Relaxed point defects in Y5Mg24 (I-43m)

Each is one defect in a periodic cell, named by the atoms that it adds and removes. Nearby atoms may have rearranged, and its site needn't be the most stable one. Unless it was free, the lattice is the bulk crystal's, which may come from another functional.

One interstitial H atom (HMg24Y5), relaxed in r2SCAN with the lattice free:
30
Lattice="-5.6284 -5.6595 5.6212 5.5847 -5.5847 -5.5901 5.6157 -5.6157 5.6522" pbc="T T T"
Mg 6.61 -6.609 -2.429
Mg 4.59 -4.59 -2.439
Mg 1.608 -5.258 -1.605
Mg 1.023 -8.062 -1.004
Mg 3.985 -7.23 -0.343
H 9.655 -9.654 -0.125
Y 11.161 -11.16 0.049
Mg 7.198 -7.197 0.388
Mg 4.004 -4.004 0.363
Mg -1.018 -8.107 1.021
Mg 1.011 -3.163 1.001
Mg 8.064 -10.225 1.053
Mg 5.246 -9.628 1.629
Mg 1.627 -5.972 1.647
Y 2.09 -9.133 2.131
Mg 4.602 -6.629 2.471
Y 7.738 -7.738 3.52
Y 3.492 -3.491 3.51
Mg 3.977 -11.598 4.024
Mg -0.37 -7.266 4.016
Mg 0.354 -4.02 3.993
Mg 4.606 -8.774 4.629
Mg 2.434 -6.681 4.617
Mg -2.47 -4.649 4.598
Mg 1.603 -9.644 5.279
Mg -2.465 -6.67 6.622
Mg 4.001 -10.904 7.25
Mg 0.344 -7.286 7.268
Y 3.506 -7.749 7.752
Mg 1.001 -10.261 8.092
